Relaxed point defects in ScCr5Te9 (P6322)

Each is one defect in a periodic cell, named by the atoms that it adds and removes. Nearby atoms may have rearranged, and its site needn't be the most stable one. Unless it was free, the lattice is the bulk crystal's, which may come from another functional.

One interstitial H atom (Cr20HSc4Te36, net moment 61.1 μB), relaxed in r2SCAN+rVV10 with the lattice free:
61
Lattice="3.4405 5.9502 0.0014 3.4402 -5.95 0.008 -0.0509 0.0205 -37.7411" pbc="T T T"
Cr 3.347 1.989 -36.308
Cr 6.766 0.027 -36.19
Te 4.537 -3.904 -34.722
Te 4.474 0.05 -34.675
Te 4.526 3.945 -34.736
Cr 3.356 -1.975 -33.067
Sc 3.394 -5.882 -33.045
H 3.28 3.81 -32.779
Te 2.302 0.041 -31.406
Te 2.24 -3.925 -31.338
Te 5.638 -2.03 -31.304
Cr 0.04 0.009 -29.881
Cr 3.445 1.95 -29.733
Te 1.119 -1.948 -28.283
Te 4.648 -0.054 -28.303
Te 1.132 1.909 -28.262
Cr 3.428 -2.008 -26.788
Cr 3.428 5.913 -26.691
Te 2.269 -3.945 -25.218
Te 2.326 -0.043 -25.217
Te 2.239 3.914 -25.211
Sc -0.012 -0.017 -23.567
Cr 3.428 1.964 -23.56
Te 1.179 -2.029 -21.915
Te 4.53 -0.039 -21.907
Te 1.138 2.017 -21.917
Cr 3.429 5.931 -20.441
Cr 3.427 -2.001 -20.327
Te 2.22 -0.018 -18.858
Te 5.746 1.917 -18.855
Te 2.307 3.998 -18.861
Cr 3.423 1.966 -17.387
Cr 3.423 5.934 -17.279
Te 4.522 0.006 -15.8
Te 1.169 1.997 -15.807
Te 4.573 3.9 -15.802
Cr 3.418 -1.998 -14.151
Sc 3.418 5.936 -14.155
Te 2.315 0.008 -12.504
Te 5.668 2 -12.5
Te 2.264 3.902 -12.505
Cr 6.855 -0.011 -11.024
Cr 3.414 1.971 -10.919
Te 4.531 -4.027 -9.444
Te 4.617 -0.012 -9.447
Te 4.532 4.004 -9.448
Cr 3.41 -1.994 -7.975
Cr 6.85 -0.011 -7.863
Te 5.659 -2.021 -6.389
Te 2.307 -0.03 -6.396
Te 5.699 2.025 -6.39
Sc 6.847 -0.008 -4.739
Cr 3.408 1.975 -4.745
Te 4.562 -3.929 -3.083
Te 4.509 -0.029 -3.088
Te 4.595 3.928 -3.094
Cr 6.846 -0.013 -1.611
Cr 3.405 -1.992 -1.511
Te 5.721 -1.941 -0.029
Te 2.195 -0.018 -0.026
Te 5.711 1.928 -0.04
